Relaxed structures from a DFT study of these cases:
- Al on In's site with added H near the interface of amorphous Al2O3 on amorphous In3GaZn2O8
- Al on In's site near the interface of amorphous Al2O3 on amorphous In3GaZn2O8

They can include metastable forms and reference structures, such as a clean host or a free molecule. Learned potentials proposed many of the starting structures, and made any amorphous part.

A periodic cell (Al53Ga10HIn29O158Zn20, charge +1), relaxed in r2SCAN:
271
Lattice="11 0 0 0 11 0 0 0 26.1985" pbc="T T T"
O 0.32 10.062 0.216
O 7.528 9.474 0.255
In 8.225 3.523 0.406
O 5.528 7.162 0.62
In 2.551 3.754 0.654
Zn 6.916 0.24 0.798
Zn 3.583 0.343 0.777
O 9.213 5.185 1.023
Ga 5.722 5.277 1.053
In 3.458 7.46 1.115
In 9.388 9.109 1.081
O 5.966 3.203 1.152
O 1.307 7.732 1.167
O 3.846 5.224 1.433
In 0.083 6.027 1.434
Zn 0.049 2.428 1.629
O 9.181 2.243 1.704
O 3.268 9.678 1.745
O 3.289 2.042 1.917
Zn 1.332 9.716 1.964
O 1.036 3.982 2.29
O 5.845 0.119 2.43
O 9.455 7.497 2.416
O 0.867 0.797 2.562
O 8.862 10.523 2.575
Zn 8.449 5.744 2.724
In 5.327 2.129 2.79
O 6.516 5.645 2.766
O 3.941 7.274 3.181
Zn 4.125 5.198 3.432
Ga 10.331 0.108 3.507
Ga 2.333 1.555 3.476
Zn 8.88 2.763 3.518
O 0.582 6.52 3.632
In 4.288 9.473 3.57
O 0.253 9.455 3.653
O 7.171 2.001 3.913
O 9.445 4.532 4.031
Ga 10.21 7.748 4.123
In 7.276 10.721 4.12
O 4.699 3.525 4.214
O 6.156 8.947 4.223
O 3.536 0.381 4.284
In 0.652 4.448 4.341
Zn 2.32 7.133 4.308
O 10.057 1.536 4.587
In 6.416 6.913 4.581
O 1.779 2.585 4.905
O 2.664 5.3 4.853
O 8.549 7.16 5.02
O 2.952 8.737 5.234
Zn 1.185 9.515 5.401
In 6.323 2.909 5.599
O 8.85 10.21 5.574
O 6.852 5.021 5.685
O 6.332 0.536 5.923
O 10.864 8.114 5.91
Zn 4.295 0.528 6.046
In 8.961 5.036 6.071
In 3.155 3.882 6.202
O 0.111 4.868 6.339
O 5.179 6.962 6.301
In 9.178 1.099 6.451
Zn 1.204 1.58 6.537
O 4.55 2.39 6.644
O 8.123 2.98 6.755
In 8.91 8.45 6.828
O 1.254 10.66 6.91
Zn 0.397 6.595 7.093
In 3.885 8.294 7.118
Zn 5.859 5.481 7.321
O 10.634 2.007 7.507
O 4.36 10.332 7.641
O 9.35 6.471 7.672
O 2.146 2.824 7.758
O 1.797 7.781 7.905
O 7.175 8.835 7.928
In 6.461 10.821 7.898
O 4.171 4.713 8.082
Ga 0.971 9.494 8.276
O 8.364 0.591 8.363
In 4.015 2.526 8.721
O 10.198 9.205 8.814
In 7.77 2.797 8.852
O 6.817 4.836 8.935
O 5.955 1.656 8.975
In 0.393 3.063 9.082
O 4.41 8.051 9.201
Zn 8.64 5.617 9.273
O 9.454 3.876 9.699
In 6.563 8.111 9.759
Zn 2.277 7.554 9.857
O 1.888 9.651 9.902
In 4.054 10.085 9.94
O 3.342 1.03 10.01
In 4.759 5.24 10.036
In 9.312 0.127 10.133
O 10.92 1.366 10.347
O 1.85 3.816 10.375
O 8.449 7.239 10.384
Ga 10.101 8.081 10.359
Zn 1.564 0.487 10.638
O 0.498 6.955 10.629
O 6.16 10.036 10.557
O 4.624 3.279 10.756
O 7.977 1.713 10.858
Zn 5.963 1.683 10.968
O 3.198 6.37 11.088
O 5.96 6.559 11.106
O 9.861 9.594 11.497
Ga 2.973 2.87 11.592
In 9.211 3.023 11.838
In 1.393 5.383 11.822
O 3.959 9.444 12.111
Zn 7.7 6.516 12.216
O 2.145 1.372 12.308
O 10.871 3.99 12.405
In 4.572 7.38 12.432
O 7.933 4.609 12.593
O 5.455 1.114 12.709
Zn 5.812 10.191 12.651
O 2.86 4.193 12.878
O 9.288 7.367 13.128
H 10.011 6.72 13.188
O 6.555 8.024 13.208
O 10.034 1.43 13.281
Ga 10.06 9.106 13.256
Ga 0.856 1.484 13.576
In 2.585 9.504 13.676
O 0.714 8.495 13.814
O 0.697 5.798 13.934
Al 10.94 4.242 14.132
O 3.394 7.496 14.059
Ga 5.872 2.075 14.171
O 5.646 3.91 14.22
Al 7.505 4.235 14.26
O 7.684 2.432 14.442
Zn 3.811 4.493 14.418
O 1.387 0.004 14.544
O 0.943 2.93 14.722
O 9.381 9.954 14.731
O 6.242 10.205 14.695
Al 6.724 8.522 14.873
O 9.419 4.495 15.003
Al 0.717 7.158 14.983
In 9.142 1.111 15.175
O 7.256 5.706 15.354
O 10.113 7.287 15.843
O 3.018 9.361 15.764
O 5.241 1.538 15.884
Al 3.578 7.607 15.905
O 5.549 7.68 15.947
O 4.022 5.755 15.961
Al 8.944 5.933 15.96
O 1.87 6.835 16.232
Al 9.648 9 16.217
Al 6.11 0.019 16.257
O 3.002 3.508 16.284
Al 1.768 10.528 16.26
Al 5.75 5.827 16.402
O 7.88 8.508 16.366
Al 1.208 2.639 16.48
O 7.803 0.366 16.736
O 10.377 2.061 16.657
Al 2.349 5.161 16.738
O 2.02 1.141 16.885
Al 4.532 2.831 16.943
O 0.195 9.733 16.898
O 0.629 4.302 17.038
O 5.73 4.152 17.213
Al 9.77 3.56 17.406
O 5.449 9.836 17.397
O 8.862 5.136 17.53
Al 6.476 8.268 17.514
O 8.03 2.849 17.804
O 6.596 6.429 17.945
O 3.808 7.745 17.879
Al 7.252 4.407 18.117
O 2.525 10.251 18.211
Al 7.888 1.191 18.315
O 4.187 2.005 18.436
Al 4.026 9.41 18.351
O 2.521 5.294 18.482
Al 0.76 9.623 18.65
Al 2.505 1.13 18.718
O 1.401 2.574 18.832
Al 2.657 6.964 18.974
O 6.443 0.598 19.148
Al 1.082 4.365 19.125
O 1.27 8.005 19.137
O 10.163 3.485 19.194
O 6.832 8.563 19.232
O 9.295 0.875 19.345
O 10.088 9.092 19.263
O 0.003 5.753 19.445
O 0.737 0.202 19.565
Al 10.851 1.847 19.555
Al 7.178 6.812 19.693
O 7.462 4.75 19.857
Al 10.623 7.442 19.909
Al 5.048 1.551 19.964
Al 9.4 5.04 19.967
O 8.886 6.81 20.035
O 4.497 9.369 20.131
Al 6.345 10.007 20.292
Al 9.438 10.358 20.271
O 3.316 0.889 20.394
O 3.368 6.805 20.573
O 5.876 6.405 20.848
O 1.787 4.326 20.925
O 5.876 2.848 20.959
O 7.93 10.238 21.079
O 0.395 1.905 21.29
Al 6.081 4.65 21.322
Al 4.779 7.781 21.309
O 5.53 0.381 21.377
Al 0.911 0.19 21.474
O 2.04 9.831 21.547
Al 3.755 10.495 21.485
O 9.802 4.64 21.641
O 0.117 7.434 21.62
Al 2.894 5.512 21.668
O 10.37 10.401 21.745
O 6.134 8.797 21.953
Al 1.321 3.1 22.109
O 4.318 4.584 22.207
Al 6.469 1.691 22.306
Al 1.658 8.167 22.401
Al 0.07 5.767 22.54
O 3.585 8.293 22.594
O 8.129 2.301 22.695
Al 7.509 9.587 22.665
O 7.136 4.869 22.821
O 1.843 6.319 22.832
O 2.718 2.416 23.011
Al 8.773 4.104 22.984
O 3.942 10.924 23.296
O 0.973 0.418 23.439
O 0.598 4.059 23.351
Al 10.401 10.003 23.446
Al 4.096 3.406 23.518
O 8.927 8.906 23.485
O 6.977 0.092 23.566
O 5.543 2.397 23.685
O 9.763 5.891 23.773
Al 2.607 0.86 23.886
O 0.695 8.808 23.868
O 4.949 6.437 24.069
Al 6.497 5.765 24.234
Al 4.09 7.907 24.222
Al 8.509 1.517 24.269
Al 9.191 7.382 24.431
Al 5.365 10.803 24.357
O 9.79 0.326 24.581
O 9.301 3.36 24.608
O 5.336 9.098 24.822
O 7.496 7.115 24.85
Al 0.031 3.849 24.982
O 3.967 3.396 25.302
Al 0.491 0.603 25.375
O 2.767 8.044 25.358
O 2.311 0.611 25.563
Al 5.648 2.595 25.591
O 6.547 4.604 25.571
Al 0.973 8.403 25.631
O 7.418 1.789 25.657
O 5.147 0.769 25.835
O 10.216 7.764 25.808
Al 6.499 8.216 25.835
O 0.425 2.329 25.867
O 0.981 4.954 25.983

A periodic cell (Al53Ga10HIn29O158Zn20, charge +1), relaxed in r2SCAN:
271
Lattice="11 0 0 0 11 0 0 0 26.1985" pbc="T T T"
O 7.552 9.466 0.248
O 0.359 10.059 0.218
In 8.252 3.513 0.413
In 2.559 3.724 0.645
O 5.554 7.142 0.642
Zn 6.974 0.233 0.838
Zn 3.638 0.316 0.8
O 9.24 5.178 1.017
Ga 5.729 5.246 1.063
In 3.48 7.432 1.121
In 9.405 9.104 1.09
O 5.977 3.18 1.162
O 1.331 7.719 1.183
O 3.852 5.197 1.427
In 0.101 6.018 1.441
Zn 0.049 2.432 1.64
O 9.186 2.232 1.726
O 3.275 9.65 1.749
O 3.287 2.026 1.917
Zn 1.342 9.713 1.973
O 1.041 3.98 2.291
O 5.832 0.105 2.423
O 9.413 7.491 2.417
O 0.85 0.789 2.562
O 8.822 10.533 2.554
Zn 8.447 5.725 2.712
In 5.321 2.115 2.797
O 6.521 5.6 2.768
O 3.936 7.226 3.189
Zn 4.076 5.152 3.431
Ga 10.301 0.11 3.482
Ga 2.322 1.545 3.471
Zn 8.842 2.73 3.541
O 0.53 6.502 3.632
O 0.196 9.44 3.613
In 4.261 9.443 3.587
O 7.143 1.965 3.949
O 9.409 4.502 4.026
Ga 10.146 7.727 4.127
In 7.23 10.689 4.137
O 4.665 3.494 4.218
O 6.126 8.909 4.223
O 3.509 0.357 4.274
In 0.607 4.424 4.336
Zn 2.28 7.101 4.273
O 10.018 1.495 4.612
In 6.364 6.861 4.561
O 2.614 5.278 4.847
O 1.738 2.571 4.888
O 8.489 7.112 5.019
O 2.9 8.703 5.196
Zn 1.135 9.482 5.339
In 6.264 2.857 5.636
O 8.771 10.154 5.583
O 6.795 4.97 5.704
O 10.79 8.101 5.899
Zn 4.229 0.51 6.05
O 6.271 0.5 5.952
In 8.899 4.991 6.067
In 3.103 3.877 6.21
O 0.044 4.818 6.331
O 5.121 6.903 6.267
In 9.098 1.041 6.459
Zn 1.123 1.57 6.494
O 4.468 2.366 6.652
O 8.081 2.943 6.776
In 8.81 8.401 6.843
O 1.195 10.639 6.825
Zn 0.317 6.553 7.061
In 3.816 8.215 7.081
Zn 5.801 5.45 7.333
O 10.579 1.864 7.552
O 4.265 10.261 7.588
O 2.052 2.829 7.723
O 9.282 6.423 7.671
O 1.721 7.745 7.825
In 6.358 10.764 7.942
O 7.094 8.774 8
O 4.126 4.698 8.116
Ga 0.847 9.455 8.156
O 8.265 0.543 8.358
In 3.908 2.545 8.74
O 10.088 9.14 8.734
O 5.867 1.65 8.937
In 7.697 2.755 8.867
O 6.759 4.836 8.982
In 0.329 2.984 9.082
O 4.31 7.971 9.173
Zn 8.611 5.569 9.287
O 9.403 3.815 9.699
Zn 2.16 7.494 9.765
In 6.44 8.088 9.848
O 1.704 9.631 9.785
In 3.851 10.036 9.791
O 3.227 1.006 9.96
In 9.232 0.053 10.094
In 4.796 5.202 10.092
Ga 10.044 8.035 10.294
O 10.802 1.324 10.392
O 1.849 3.662 10.356
O 8.387 7.177 10.424
O 5.931 10.066 10.445
O 0.395 6.837 10.502
Zn 1.469 0.457 10.618
O 4.596 3.231 10.761
Zn 5.881 1.591 10.926
O 7.883 1.639 10.852
O 3.079 6.267 10.967
O 5.858 6.596 11.292
O 9.729 9.517 11.437
Ga 2.983 2.794 11.664
In 1.314 5.237 11.705
In 9.195 2.86 11.839
O 3.484 9.42 11.893
Zn 7.719 6.449 12.21
O 2.106 1.266 12.323
O 10.963 3.644 12.372
In 4.135 7.362 12.399
Zn 5.324 10.237 12.508
O 8.071 4.591 12.573
O 5.213 1.125 12.668
O 2.886 4.194 12.873
O 9.977 1.244 13.287
O 5.53 8.513 13.31
Ga 9.688 9.094 13.253
O 8.186 8.007 13.376
Ga 0.778 1.449 13.546
In 2.261 9.609 13.529
O 0.401 8.522 13.583
O 0.588 5.697 13.676
O 2.701 7.499 13.939
Al 10.966 4.131 14.046
Ga 5.871 1.984 14.124
O 5.701 3.835 14.096
Al 7.514 4.149 14.193
O 7.698 2.353 14.317
Zn 3.954 4.612 14.377
Al 6.871 8.742 14.373
Al 0.898 7.106 14.575
O 6.619 10.484 14.647
O 1.311 0.039 14.654
O 0.98 2.862 14.725
O 9.403 9.906 14.907
O 9.538 4.303 15.031
In 9.039 0.99 15.178
O 7.451 5.608 15.241
O 4.52 6.283 15.426
O 10.239 7.216 15.617
O 3.095 9.378 15.611
Al 9.127 5.835 15.837
Al 3.37 7.601 15.769
O 5.276 1.593 15.894
O 6.619 7.915 15.891
O 1.847 6.636 16.079
Al 6.181 0.069 16.24
O 3.237 3.824 16.153
Al 6.064 6.137 16.246
Al 10.037 8.906 16.199
Al 1.95 10.56 16.294
Al 1.016 2.483 16.443
O 10.307 1.962 16.704
O 7.804 0.446 16.83
Al 2.12 5.045 16.76
O 2.144 1.232 16.868
Al 4.665 3.021 16.883
O 0.597 4.161 17.021
O 0.463 9.677 16.953
O 5.819 4.379 17.096
Al 9.744 3.528 17.416
O 8.724 8.729 17.387
O 5.594 9.814 17.361
O 8.961 5.164 17.477
Al 6.928 8.449 17.547
O 3.772 7.745 17.723
O 8.015 2.925 17.867
O 6.759 6.547 17.951
Al 7.3 4.558 18.067
O 2.698 10.317 18.174
H 9.171 8.848 18.282
Al 4.17 9.368 18.295
Al 7.923 1.258 18.375
O 4.298 2.196 18.411
O 2.477 5.285 18.453
Al 2.669 1.242 18.676
Al 0.922 9.649 18.714
O 1.457 2.568 18.885
Al 2.733 6.946 18.927
O 6.483 0.626 19.188
O 10.216 3.487 19.211
Al 1.109 4.337 19.225
O 1.365 8.006 19.17
O 6.906 8.624 19.328
O 9.342 0.905 19.394
O 10.209 9.124 19.377
O 0.058 5.754 19.478
O 0.8 0.195 19.616
Al 10.917 1.841 19.59
Al 7.248 6.859 19.721
O 7.519 4.82 19.841
Al 5.133 1.629 19.941
Al 9.441 5.059 19.983
Al 10.713 7.443 19.963
O 8.965 6.849 20.059
O 4.549 9.376 20.117
O 3.433 0.944 20.332
Al 6.398 10.057 20.342
Al 9.508 10.411 20.342
O 3.463 6.78 20.518
O 5.955 6.449 20.886
O 5.965 2.889 20.966
O 1.851 4.323 20.955
O 7.99 10.284 21.134
O 0.447 1.913 21.326
Al 6.151 4.688 21.329
Al 4.831 7.813 21.298
O 5.578 0.425 21.402
Al 0.963 0.202 21.535
Al 3.827 10.563 21.457
O 2.126 9.868 21.567
O 9.848 4.651 21.657
Al 2.967 5.531 21.664
O 0.184 7.446 21.664
O 10.43 10.411 21.81
O 6.156 8.853 21.986
Al 1.383 3.099 22.146
O 4.382 4.597 22.204
Al 6.516 1.725 22.316
Al 1.723 8.177 22.433
Al 0.128 5.764 22.572
O 3.625 8.237 22.597
O 8.182 2.292 22.71
Al 7.557 9.596 22.699
O 7.196 4.872 22.836
O 1.905 6.308 22.833
O 2.791 2.416 23.015
Al 8.824 4.087 22.998
O 3.996 10.92 23.295
O 0.644 4.057 23.372
O 1.04 0.442 23.472
Al 4.154 3.429 23.528
O 8.967 8.889 23.509
Al 10.435 9.984 23.495
O 7.036 0.093 23.611
O 5.599 2.42 23.696
O 9.824 5.887 23.802
Al 2.681 0.868 23.916
O 0.753 8.816 23.89
O 4.983 6.397 24.112
Al 4.126 7.869 24.234
Al 8.525 1.479 24.283
Al 6.541 5.744 24.257
Al 5.411 10.776 24.369
Al 9.223 7.366 24.457
O 9.836 0.321 24.604
O 9.337 3.356 24.626
O 5.364 9.07 24.829
O 7.53 7.098 24.872
Al 0.056 3.855 24.999
O 3.998 3.384 25.307
Al 0.548 0.609 25.387
O 2.799 8.018 25.365
O 2.365 0.615 25.589
Al 5.676 2.574 25.605
O 6.582 4.584 25.59
O 7.453 1.775 25.68
Al 1.011 8.397 25.654
O 5.179 0.755 25.833
O 10.251 7.766 25.823
O 0.474 2.337 25.885
Al 6.523 8.195 25.855
O 1.011 4.961 25.989

A periodic cell (Al53Ga10HIn29O158Zn20, charge +3), relaxed in HSE06:
271
Lattice="11 0 0 0 11 0 0 0 26.1985" pbc="T T T"
O 0.305 10.045 0.218
O 7.516 9.45 0.269
In 8.222 3.514 0.378
O 5.406 7.126 0.368
In 2.553 3.723 0.629
Zn 3.586 0.322 0.733
Zn 6.885 0.222 0.753
O 9.185 5.18 0.972
Ga 5.692 5.288 0.97
O 6.02 3.236 1.101
In 3.42 7.447 1.109
O 1.292 7.703 1.145
In 9.381 9.101 1.066
O 3.835 5.2 1.401
In 0.064 6.002 1.393
Zn 0.057 2.395 1.608
O 9.187 2.247 1.67
O 3.261 9.659 1.733
O 3.299 2.018 1.897
Zn 1.324 9.714 1.953
O 1.037 3.958 2.275
O 5.846 0.144 2.405
O 9.475 7.48 2.371
O 0.869 0.784 2.572
O 8.867 10.495 2.578
In 5.361 2.146 2.722
O 6.496 5.731 2.656
Zn 8.437 5.743 2.679
O 3.945 7.255 3.15
Zn 4.087 5.141 3.389
Ga 10.328 0.089 3.505
Ga 2.349 1.533 3.466
Zn 8.882 2.724 3.492
O 0.577 6.494 3.607
O 0.254 9.44 3.646
In 4.248 9.456 3.562
O 7.163 1.982 3.909
O 9.426 4.513 3.98
Ga 10.22 7.736 4.067
In 7.255 10.723 4.093
O 4.705 3.482 4.167
O 6.122 8.962 4.19
O 3.496 0.325 4.301
In 0.636 4.431 4.306
Zn 2.321 7.087 4.275
In 6.372 6.915 4.496
O 10.044 1.508 4.593
O 2.66 5.254 4.835
O 1.773 2.562 4.897
O 8.508 7.146 4.929
O 2.918 8.682 5.231
Zn 1.166 9.489 5.412
In 6.305 2.887 5.572
O 6.829 4.998 5.618
O 8.809 10.221 5.556
O 10.796 8.115 5.88
Zn 4.338 0.494 6.023
O 6.36 0.533 5.964
In 8.929 5.029 5.99
In 3.133 3.83 6.172
O 5.203 6.968 6.245
O 0.06 4.87 6.285
In 9.135 1.1 6.44
Zn 1.161 1.57 6.526
O 4.536 2.365 6.623
In 8.809 8.419 6.685
O 8.092 2.995 6.75
O 1.183 10.643 6.92
Zn 0.332 6.599 7.037
In 3.869 8.231 7.075
Zn 5.862 5.472 7.254
O 10.594 2.014 7.504
O 9.283 6.486 7.592
O 4.384 10.253 7.606
O 2.138 2.816 7.769
O 1.725 7.779 7.898
O 7.217 8.838 7.931
O 4.188 4.679 8.032
In 6.468 10.821 7.95
Ga 0.905 9.495 8.293
O 8.356 0.628 8.383
In 4.028 2.51 8.695
In 7.772 2.817 8.82
O 5.974 1.714 9.01
In 0.398 3.047 9.049
O 6.8 4.94 8.953
O 10.187 9.265 8.991
O 4.443 7.916 9.137
Zn 8.655 5.688 9.207
O 9.453 3.936 9.681
In 6.558 8.049 9.695
Zn 2.108 7.507 9.826
In 3.989 10.007 9.785
O 3.392 0.977 9.937
In 4.736 5.306 9.943
O 1.87 9.636 9.894
In 9.365 0.137 10.103
O 10.958 1.375 10.349
O 6.098 10.002 10.343
O 1.733 3.864 10.427
O 8.446 7.229 10.5
Ga 10.075 8.171 10.541
Zn 1.64 0.546 10.635
O 4.58 3.348 10.735
O 0.398 6.948 10.721
O 8.011 1.781 10.87
Zn 5.961 1.838 11.016
O 3.102 6.321 10.982
O 5.903 6.591 11.193
Ga 2.953 3.018 11.607
O 9.747 9.665 11.642
In 9.218 3.159 11.71
In 1.288 5.377 11.875
O 3.888 9.433 12.025
Zn 7.651 6.343 12.111
O 2.254 1.462 12.3
In 4.345 7.352 12.313
Zn 5.736 10.245 12.294
O 10.892 3.726 12.586
O 8.047 4.62 12.735
O 5.643 1.067 12.761
O 2.86 4.292 12.925
O 6.151 8.482 13.236
O 10.334 0.902 13.422
Ga 10.354 10 13.378
O 7.493 7.895 13.468
Ga 1.072 1.55 13.658
O 0.627 8.661 13.745
In 2.636 9.496 13.7
O 0.583 5.828 13.85
O 3.342 7.499 14.022
Ga 6.014 1.913 14.324
O 5.724 3.751 14.257
Al 10.949 4.253 14.258
Al 7.541 4.151 14.374
O 7.851 2.351 14.463
Zn 3.881 4.364 14.478
O 1.588 0.029 14.584
O 0.93 2.913 14.848
Al 0.665 7.236 14.847
O 9.287 10.021 14.886
H 7.508 10.536 14.946
Al 6.803 8.55 15.026
O 6.563 10.345 15.088
O 9.473 4.452 15.223
In 9.338 1.19 15.376
O 7.264 5.626 15.426
O 10.069 7.329 15.693
O 3.118 9.342 15.766
O 4.029 5.769 15.941
Al 3.563 7.589 15.899
O 5.334 1.541 16.034
Al 8.927 6.005 16.025
O 5.585 7.67 15.963
O 1.834 6.85 16.103
O 3.034 3.542 16.312
Al 9.672 8.998 16.285
Al 1.891 10.504 16.324
Al 5.733 5.813 16.441
O 7.931 8.423 16.513
Al 1.294 2.663 16.646
Al 2.344 5.228 16.745
O 10.483 2.102 16.835
Al 6.251 0.235 16.887
O 8.056 0.398 16.89
O 2.089 1.13 16.912
O 0.267 9.693 16.889
Al 4.541 2.85 17.03
O 0.668 4.383 17.016
Al 9.866 3.736 17.34
O 5.735 4.159 17.256
O 5.499 9.774 17.515
O 8.155 3.014 17.643
O 8.941 5.308 17.625
Al 6.474 8.205 17.597
O 3.813 7.701 17.894
O 6.59 6.377 17.98
Al 7.299 4.497 18.091
O 2.55 10.213 18.19
Al 8.046 1.428 18.327
Al 4.037 9.357 18.396
O 4.074 2.082 18.508
O 2.535 5.34 18.495
O 6.375 0.997 18.653
Al 0.81 9.603 18.662
Al 2.497 1.113 18.764
O 1.418 2.618 18.756
Al 2.746 6.962 19.109
O 10.208 3.546 19.162
Al 1.115 4.402 19.159
O 1.339 8.007 19.225
O 6.801 8.448 19.306
O 10.131 9.106 19.251
O 0.762 0.244 19.495
O 9.282 0.958 19.462
Al 10.864 1.894 19.496
O 0.054 5.784 19.496
O 7.513 4.718 19.85
Al 7.204 6.739 19.751
Al 5.066 1.53 19.903
Al 10.644 7.457 19.946
Al 9.442 5.058 19.957
O 8.912 6.812 20.069
O 4.473 9.37 20.128
Al 9.405 10.354 20.243
O 3.342 0.803 20.413
Al 6.252 9.698 20.478
O 3.467 6.731 20.709
O 5.888 2.821 20.943
O 1.812 4.286 20.927
O 5.955 6.305 20.927
O 7.917 10.058 21.02
O 5.758 0.364 21.148
O 0.401 1.919 21.23
Al 6.144 4.564 21.317
Al 0.86 0.205 21.427
Al 3.625 10.306 21.444
O 1.902 9.786 21.478
O 9.826 4.634 21.634
Al 2.888 5.434 21.728
O 0.079 7.437 21.667
O 10.309 10.447 21.726
Al 4.872 7.443 21.794
Al 1.301 3.079 22.105
O 6.131 8.736 22.05
Al 6.538 1.642 22.229
O 4.324 4.527 22.279
Al 1.613 8.156 22.405
Al 0.054 5.761 22.542
O 3.512 8.441 22.603
O 8.159 2.309 22.677
Al 7.561 9.565 22.675
O 7.154 4.828 22.822
O 1.832 6.312 22.832
O 2.681 2.371 22.996
Al 8.808 4.122 22.993
O 3.982 10.948 23.164
O 0.601 4.052 23.345
O 0.954 0.396 23.378
Al 10.417 10.017 23.42
O 7.014 0.083 23.499
Al 4.098 3.277 23.487
O 8.959 8.902 23.497
O 5.534 2.251 23.64
O 5.043 6.721 23.574
Al 2.598 0.79 23.805
O 9.727 5.865 23.762
O 0.696 8.82 23.876
Al 6.457 5.816 24.128
Al 8.549 1.541 24.245
Al 4.065 8.066 24.231
Al 5.384 10.915 24.274
Al 9.182 7.367 24.421
O 9.809 0.331 24.571
O 9.332 3.337 24.611
O 7.458 7.142 24.789
O 5.324 9.204 24.814
Al 0.062 3.802 24.976
O 3.971 3.347 25.265
Al 0.511 0.567 25.354
O 2.755 8.016 25.353
O 2.33 0.494 25.479
Al 5.662 2.599 25.549
O 6.415 4.651 25.46
O 7.422 1.807 25.606
Al 0.951 8.394 25.627
O 5.161 0.783 25.818
O 10.203 7.747 25.796
Al 6.48 8.255 25.779
O 0.498 2.29 25.852
O 0.985 4.914 25.981
